Crystal record: Ga2Sb2Te5Se (P1)

This crystal was modelled from GaAlTe3 (Cc; itself a constructed crystal) by replacing 16.7% of the Te by Se in an ordered pattern, then replacing Al by Sb.

How was it computed?
HSE06: hybrid DFT (VASP), gave the structure
r2SCAN: meta-GGA DFT (VASP), relaxed for itself

Computing times, on virtual CPUs of a shared Intel Xeon server
Method | k-points | One run
HSE06 (VASP) | 2×2×2 | 6.9 min on 6 CPUs
r2SCAN (VASP) | 6×6×5 | 4.4 min on 8 CPUs
mBJ (VASP) | 6×6×5 | 3.5 min on 8 CPUs
One run is the wall time to compute the 10-atom cell from scratch, at fixed geometry with those k-points, plus any analysis of its bands, orbitals and charges, which differs between methods. Semilocal runs correct the energies, forces and stresses of HSE06 (VASP) for a coarse k-mesh, and a single run's time leaves them out.

An atom moved by 1.0 Å as the cell relaxed, so its bonds may not be those that it was built with. The cell's proportions changed by 33% as it relaxed. Spin-orbit coupling is left out of the properties listed below, though the crystal holds Sb and Te. The HSE06 k-mesh is coarse, which can put its gap about 0.05 eV off.

What does the calculation predict?
Band gap (eV): HSE06 gives 1.36, r2SCAN gives 1.05
Formation energy (eV/atom): HSE06 gives −0.254, r2SCAN gives −0.248
Volume per atom (Å³): HSE06 gives 34.37, r2SCAN gives 34.47

In HSE06 the gap is indirect. PBEsol in the program VASP disagrees on the band gap, giving 0.58 eV. The hybrid DD-RSH-CAM in the program VASP has no result, as it needs a permittivity, and no sound one was reached.

What is known of its stability?
At 0 K, the machine-learned potential PET-OMat-S finds no imaginary vibration in a supercell of 80 atoms.

Where are the atoms?
data_Ga2Sb2Te5Se
_symmetry_space_group_name_H-M 'P1'
_symmetry_Int_Tables_number 1
_cell_length_a 7.119
_cell_length_b 7.256
_cell_length_c 8.118
_cell_angle_alpha 102.4
_cell_angle_beta 102.38
_cell_angle_gamma 116.23
loop_
_atom_site_label
_atom_site_fract_x
_atom_site_fract_y
_atom_site_fract_z
Sb1 0.6628 0.388 0.5559
Sb2 0.886 0.1818 0.0522
Ga1 0.2129 0.7723 0.9847
Ga2 0.2879 0.704 0.4827
Se1 0.276 0.3596 0.4227
Te1 0.8309 0.7584 0.9278
Te2 0.433 0.0077 0.8056
Te3 0.518 0.9378 0.309
Te4 0.8735 0.6154 0.3502
Te5 0.1092 0.3652 0.8327